Relaxed structures from a DFT study of these cases:
- methoxo(methyl)bis(methylcyclopentadienyl)hafnium adsorbed on a full inhibitor layer of pyridine (bound by pyridine → C5H4N* + ½ H2; 4.7 per nm²) on bare W(110)
- the reaction Hf(MeCp)2Me(OMe) → C14H19HfO* + H* (by C-H scission; Hf(MeCp)2Me(OMe) = methoxo(methyl)bis(methylcyclopentadienyl)hafnium) at a full inhibitor layer of pyridine (bound by pyridine → C5H4N* + ½ H2; 4.7 per nm²) on bare W(110)
- the reaction [C5H4N]* + Hf(MeCp)2Me(OMe) → Me* + [C5H4N]Hf(MeCp)2(OMe)* (Hf(MeCp)2Me(OMe) = methoxo(methyl)bis(methylcyclopentadienyl)hafnium) at a full inhibitor layer of pyridine (bound by pyridine → C5H4N* + ½ H2; 4.7 per nm²) on bare W(110)
- the reaction Hf(MeCp)2Me(OMe) → Hf(MeCp)2(OMe)* + Me* (Hf(MeCp)2Me(OMe) = methoxo(methyl)bis(methylcyclopentadienyl)hafnium) at a full inhibitor layer of pyridine (bound by pyridine → C5H4N* + ½ H2; 4.7 per nm²) on bare W(110)
- methoxo(methyl)bis(methylcyclopentadienyl)hafnium adsorbed on a full inhibitor layer of pyridine (bound by pyridine → C5H4N* + ½ H2; 4.7 per nm²), less one molecule per cell, on bare W(110)
- the reaction [C5H4N]* + Hf(MeCp)2Me(OMe) → Me* + [C5H4N]Hf(MeCp)2(OMe)* (Hf(MeCp)2Me(OMe) = methoxo(methyl)bis(methylcyclopentadienyl)hafnium) at a full inhibitor layer of pyridine (bound by pyridine → C5H4N* + ½ H2; 4.7 per nm²), less one molecule per cell, on bare W(110)
- the reaction Hf(MeCp)2Me(OMe) → C14H19HfO* + H* (by C-H scission; Hf(MeCp)2Me(OMe) = methoxo(methyl)bis(methylcyclopentadienyl)hafnium) at a full inhibitor layer of pyridine (bound by pyridine → C5H4N* + ½ H2; 4.7 per nm²), less one molecule per cell, on bare W(110)
- the reaction Hf(MeCp)2Me(OMe) → Hf(MeCp)2(OMe)* + Me* (Hf(MeCp)2Me(OMe) = methoxo(methyl)bis(methylcyclopentadienyl)hafnium) at a full inhibitor layer of pyridine (bound by pyridine → C5H4N* + ½ H2; 4.7 per nm²), less one molecule per cell, on bare W(110)

They can include metastable forms and reference structures, such as a clean host or a free molecule. Learned potentials proposed many of the starting structures, and made any amorphous part.

A slab (C44H44HfN6OW84, net moment 1 μB), relaxed in r2SCAN+rVV10 with the first 42 atoms held:
180
Lattice="12.9382 0 0 -5.9863 11.47 0 0 0 30" pbc="T T F"
W 3.862 0.273 6
W 11.586 0.819 6
W 6.373 1.365 6
W 1.159 1.912 6
W 8.883 2.458 6
W 3.669 3.004 6
W -1.545 3.55 6
W 6.179 4.096 6
W 0.965 4.643 6
W 8.69 5.189 6
W 3.476 5.735 6
W -1.738 6.281 6
W 5.986 6.827 6
W 0.772 7.374 6
W 8.497 7.92 6
W 3.283 8.466 6
W -1.931 9.012 6
W 5.793 9.558 6
W 0.579 10.104 6
W -4.635 10.651 6
W 3.09 11.197 6
W 0 0 8.235
W 7.724 0.546 8.235
W 2.51 1.092 8.235
W 10.235 1.639 8.235
W 5.021 2.185 8.235
W -0.193 2.731 8.235
W 7.531 3.277 8.235
W 2.317 3.823 8.235
W 10.042 4.37 8.235
W 4.828 4.916 8.235
W -0.386 5.462 8.235
W 7.338 6.008 8.235
W 2.124 6.554 8.235
W -3.09 7.101 8.235
W 4.635 7.647 8.235
W -0.579 8.193 8.235
W 7.145 8.739 8.235
W 1.931 9.285 8.235
W -3.283 9.832 8.235
W 4.441 10.378 8.235
W -0.772 10.924 8.235
W 0.554 10.113 10.446
W -4.609 10.625 10.437
W 3.114 11.166 10.442
W 3.875 0.295 10.482
W 11.58 0.799 10.462
W 6.396 1.367 10.47
W 1.161 1.909 10.469
W 8.886 2.46 10.453
W 3.666 3.027 10.452
W -1.54 3.55 10.481
W 6.192 4.079 10.474
W 0.978 4.651 10.467
W 8.691 5.181 10.515
W 3.477 5.744 10.485
W -1.734 6.275 10.469
W 5.98 6.806 10.485
W 0.757 7.401 10.474
W 8.473 7.907 10.456
W 3.285 8.464 10.508
W -1.934 9.008 10.495
W 5.77 9.556 10.473
W 7.778 0.522 12.553
W 2.486 1.119 12.637
W 10.28 1.667 12.63
W -0.177 2.731 12.638
W 2.246 3.831 12.624
W -0.426 5.469 12.634
W 7.111 8.749 12.589
W 4.899 2.221 12.699
W 10.048 4.314 12.7
W 4.892 4.928 12.708
W 7.344 5.987 12.725
W 2.101 6.553 12.689
W -3.117 7.173 12.684
W 4.612 7.644 12.726
W -0.553 8.194 12.668
W 1.926 9.256 12.696
W -3.257 9.837 12.65
W -0.813 10.897 12.69
W -5.96 11.452 12.661
W 7.565 3.321 12.786
W 4.428 10.394 12.809
H -4.348 11.359 13.762
C 6.924 1.423 14.222
C -1.616 6.75 14.234
N 5.6 0.888 14.297
C 12.024 0.961 14.287
N 2.561 5.253 14.336
C 3.871 5.883 14.334
C 8.512 8.476 14.258
N 10.683 0.449 14.392
N -1.882 5.335 14.356
N 8.338 7.033 14.361
N 4.334 8.973 14.503
C 2.945 9.154 14.553
C 4.594 1.742 14.792
C 4.925 3.154 14.878
C 7.303 2.616 14.96
C 6.295 3.574 15.148
H 3.715 1.304 15.255
H 4.143 3.747 15.325
H -0.963 8.503 15.33
C -0.376 1.607 15.449
H 0.661 1.913 15.394
H 8.283 2.706 15.412
H 0.917 4.583 15.42
C -1.111 7.425 15.396
H 8.936 0.318 15.508
C 9.952 0.692 15.535
C 1.89 5.046 15.529
H 6.178 9.063 15.469
C -4.184 9.174 15.492
H -4.1 10.254 15.455
H 10.898 3.705 15.63
C -1.719 4.737 15.59
H 8.335 5.35 15.582
C 4.392 6.231 15.62
C 8.436 6.429 15.602
C 5.108 9.107 15.633
H 6.449 4.473 15.733
H 5.39 6.65 15.652
C 2.361 9.275 15.85
H 1.284 9.369 15.914
H -1.135 10.855 16.51
C 10.48 1.319 16.622
C 11.836 1.746 16.6
C -0.873 6.767 16.569
C -1.222 5.395 16.672
C 2.429 5.371 16.73
C -4.149 8.536 16.699
H 2.04 2.51 16.806
C 3.724 5.965 16.779
C 8.628 7.126 16.75
H 7.029 0.865 16.934
C 4.549 9.255 16.864
C 3.136 9.29 16.977
H 1.62 0.708 17.252
C 2.291 1.56 17.267
H -0.473 7.303 17.423
C -0.534 10.849 17.408
H 9.861 1.461 17.497
H -0.65 2.188 17.481
C 6.596 0.169 17.637
H -1.129 4.861 17.61
H 1.868 5.167 17.634
H -4.024 9.108 17.613
H 4.182 6.2 17.733
H 8.668 6.588 17.689
H 5.189 9.329 17.734
O 3.448 1.47 17.892
H 6.471 2.953 17.969
H 2.666 9.363 17.952
C -0.797 10.11 18.587
H -1.611 9.414 18.731
C 1.094 11.37 18.95
C 6.016 2.909 18.964
H 5.345 3.772 19.049
Hf 4.808 1.021 19.209
H 3.214 11.376 19.247
H 8.46 1.504 19.311
H 1.818 3.124 19.435
C 0.228 10.414 19.524
C 8.315 0.457 19.579
H 6.814 3.055 19.7
H 3.108 4.203 19.977
H 1.882 0.513 20.268
C 2.44 3.398 20.29
H 0.322 10.003 20.518
H 8.271 0.389 20.667
C 2.799 0.864 20.72
C 3.21 2.218 20.785
H 1.786 3.794 21.071
C 3.81 0.056 21.286
C 4.486 2.237 21.396
H -2.199 10.451 21.377
H 5.077 3.121 21.578
C 4.861 0.908 21.706
H 5.782 0.602 22.18

A slab (C44H44HfN6OW84), relaxed in r2SCAN+rVV10 with the first 42 atoms held:
180
Lattice="12.9382 0 0 -5.9863 11.47 0 0 0 30" pbc="T T F"
W 3.862 0.273 6
W 11.586 0.819 6
W 6.373 1.365 6
W 1.159 1.912 6
W 8.883 2.458 6
W 3.669 3.004 6
W -1.545 3.55 6
W 6.179 4.096 6
W 0.965 4.643 6
W 8.69 5.189 6
W 3.476 5.735 6
W -1.738 6.281 6
W 5.986 6.827 6
W 0.772 7.374 6
W 8.497 7.92 6
W 3.283 8.466 6
W -1.931 9.012 6
W 5.793 9.558 6
W 0.579 10.104 6
W -4.635 10.651 6
W 3.09 11.197 6
W 0 0 8.235
W 7.724 0.546 8.235
W 2.51 1.092 8.235
W 10.235 1.639 8.235
W 5.021 2.185 8.235
W -0.193 2.731 8.235
W 7.531 3.277 8.235
W 2.317 3.823 8.235
W 10.042 4.37 8.235
W 4.828 4.916 8.235
W -0.386 5.462 8.235
W 7.338 6.008 8.235
W 2.124 6.554 8.235
W -3.09 7.101 8.235
W 4.635 7.647 8.235
W -0.579 8.193 8.235
W 7.145 8.739 8.235
W 1.931 9.285 8.235
W -3.283 9.832 8.235
W 4.441 10.378 8.235
W -0.772 10.924 8.235
W 3.665 2.995 10.437
W 6.188 4.079 10.442
W 0.959 4.634 10.445
W 3.875 0.259 10.464
W 11.593 0.822 10.472
W 6.369 1.368 10.472
W 1.151 1.906 10.466
W 8.878 2.459 10.493
W -1.552 3.565 10.484
W 8.694 5.208 10.471
W 3.46 5.723 10.482
W -1.751 6.275 10.5
W 5.992 6.838 10.479
W 0.763 7.378 10.461
W 8.505 7.951 10.459
W 3.286 8.462 10.491
W -1.916 9.008 10.464
W 5.797 9.56 10.451
W 0.594 10.12 10.5
W -4.634 10.653 10.491
W 3.092 11.192 10.48
W 10.19 1.658 12.627
W 5.009 2.23 12.603
W 7.516 3.249 12.645
W 4.828 4.903 12.621
W 7.372 5.971 12.559
W -0.565 8.209 12.637
W 4.454 10.426 12.637
W -0.8 10.906 12.634
W 2.489 1.101 12.675
W -0.192 2.74 12.722
W 2.333 3.83 12.716
W -0.284 5.453 12.652
W 2.164 6.549 12.701
W -3.08 7.112 12.692
W 4.735 7.631 12.651
W 7.156 8.708 12.726
W 1.902 9.247 12.664
W -3.254 9.835 12.717
W 6.909 11.443 12.708
W 7.772 0.497 12.808
W 10.014 4.356 12.775
C -1.255 6.606 14.208
N 5.69 0.892 14.267
C 0.688 1.222 14.329
C 6.642 1.988 14.285
N -2.503 5.878 14.374
C 4.485 6.102 14.415
N 3.507 10.046 14.483
C 2.214 10.587 14.513
H 10.191 1.871 14.626
C 9.971 2.985 14.57
N 3.172 6.541 14.597
C 0.708 3.652 14.655
C -3.871 9.16 14.688
C 2.085 1.139 14.779
C 2.818 2.388 14.772
C 2.16 3.674 14.837
N 7.778 8.675 14.796
N -0.031 2.422 14.875
H 11.407 0.273 15.121
H 10.798 3.409 15.137
H 0.187 4.529 15.054
H 3.821 2.411 15.178
H 9.079 3.038 15.189
H 0.17 7.856 15.246
H -1.654 11.222 15.322
H 2.418 0.305 15.386
C 5.058 0.539 15.45
H 6.293 5.501 15.375
C -0.715 7.242 15.378
H 5.058 9.091 15.431
H 2.604 4.425 15.473
C 5.262 5.792 15.547
C 6.783 2.648 15.56
H 7.395 3.541 15.578
C 9.895 5.78 15.642
C 4.042 9.426 15.57
H 8.958 5.238 15.683
C 1.462 10.254 15.668
H 0.41 10.476 15.679
H -2.118 9.596 15.847
C 2.698 6.673 15.858
H 6.297 7.815 15.937
C -3.154 9.296 15.892
H 1.694 7.059 15.953
C 7.278 8.263 15.965
C 11.462 0.258 16.202
H -5.397 10.966 16.521
C 5.267 1.146 16.642
C -1.244 7.039 16.619
C 6.161 2.246 16.703
C -2.433 6.27 16.747
H 9.485 1.016 16.84
C 4.721 5.797 16.822
C 3.369 9.307 16.754
C 2.024 9.7 16.797
H 1.046 4.96 16.945
C 6.614 11.318 16.943
C 3.414 6.269 16.966
C 10.462 0.638 17.106
H 2.481 2.666 17.14
C -3.702 8.955 17.119
Hf -0.64 2.276 17.204
C 7.967 8.39 17.158
H 4.716 0.805 17.51
O 10.716 3.344 17.528
H 8.785 4.011 17.51
H -0.775 7.48 17.494
H 6.309 2.789 17.63
H 3.878 8.892 17.614
C 0.942 4.198 17.697
H 5.297 5.467 17.68
H -2.891 6.114 17.713
H 1.422 9.541 17.686
C 1.69 2.992 17.797
H 2.939 6.324 17.938
H -3.115 9.067 18.026
H 7.508 8.052 18.079
C 9.498 3.49 18.161
C 6.307 11.422 18.317
C 10.984 0.5 18.413
H 9.051 2.522 18.428
C 0.043 4.237 18.773
C 1.218 2.294 18.925
H -0.707 4.997 18.935
H 9.602 4.082 19.084
H -4.79 10.7 19.145
H 10.464 0.725 19.335
H 1.614 1.36 19.287
C 7.109 10.851 19.438
C 0.174 3.053 19.529
H 6.702 9.869 19.698
H -5.856 11.459 20.342
C -0.572 2.761 20.791
H -1.513 3.313 20.819
H -0.805 1.703 20.91
H 0.013 3.063 21.665
